Relaxed surfaces of Ba3Nb4O12 (Im-3m)

Miller indices refer to the conventional cell with roughly a = 8.2 Å. A slab's termination, or an adsorbate's site, needn't be the most stable one. Unless it was free, the lattice is the bulk crystal's, which may come from another functional.

A (100) slab with CO added as an adsorbate (Ba6CNb8O25), relaxed in RPBE with the first 19 atoms held:
40
Lattice="8.2042 0 0 0 8.2042 0 0 0 21.9848" pbc="T T F"
Ba 4.102 0 6.697
Ba 0 4.102 6.697
Ba 0 0 6.807
O 1.95 1.95 6.773
O 6.254 1.95 6.773
O 1.95 6.254 6.773
O 6.254 6.254 6.773
O 2.083 0 8.669
O 6.121 0 8.669
O 4.102 2.019 8.733
O 0 2.083 8.669
Nb 2.051 2.051 8.701
Nb 6.153 2.051 8.701
O 2.019 4.102 8.733
O 6.185 4.102 8.733
O 0 6.121 8.669
Nb 2.051 6.153 8.701
O 4.102 6.185 8.733
Nb 6.153 6.153 8.701
O 2.096 2.095 10.793
O 6.163 2.059 10.85
Ba 3.97 0.057 10.869
Ba 0.057 3.969 10.869
Ba 4.034 4.033 10.875
O 6.148 6.149 10.858
O 2.058 6.163 10.85
Nb 6.098 6.099 12.734
Nb 6.213 1.891 12.771
Nb 1.891 6.209 12.771
O 4.238 2.107 12.909
O 2.109 4.241 12.909
O 6.213 4.213 12.883
O 4.211 6.215 12.884
O 6.191 0.03 12.976
Nb 2.026 2.02 13.021
O 8.193 2.154 12.97
O 0.03 6.191 12.977
O 2.154 8.194 12.97
C 2.06 2.064 15.147
O 2.094 2.107 16.31

A (100) slab with CO added as an adsorbate (Ba6CNb8O25), relaxed in RPBE with the first 19 atoms held:
40
Lattice="8.2042 0 0 0 8.2042 0 0 0 21.9848" pbc="T T F"
O 2.077 0 6.651
O 6.127 0 6.651
O 4.102 2.048 6.7
O 0 2.077 6.651
O 2.048 4.102 6.7
O 6.156 4.102 6.7
O 0 6.127 6.651
O 4.102 6.156 6.7
Nb 2.019 2.019 6.798
Nb 6.186 2.019 6.798
Nb 2.019 6.186 6.798
Nb 6.186 6.186 6.798
Ba 4.102 0 8.733
O 2.083 2.083 8.733
O 6.121 2.083 8.733
Ba 0 4.102 8.733
Ba 4.102 4.102 8.733
O 2.083 6.121 8.733
O 6.121 6.121 8.733
O 4.102 2.009 10.841
O 2.009 4.102 10.838
O 6.195 4.102 10.838
O 4.102 6.195 10.842
O 2.088 0 10.864
O 6.116 0 10.864
O 0 2.093 10.854
Nb 2.057 2.054 10.946
Nb 6.147 2.054 10.946
O 0 6.111 10.853
Nb 2.057 6.151 10.945
Nb 6.147 6.151 10.945
Ba 0 0 12.759
O 1.935 1.956 12.83
O 6.269 1.956 12.83
O 1.933 6.246 12.83
O 6.272 6.246 12.83
Ba 0 4.103 12.881
Ba 4.102 8.203 12.955
C 4.102 8.111 16.191
O 4.102 8.045 17.344
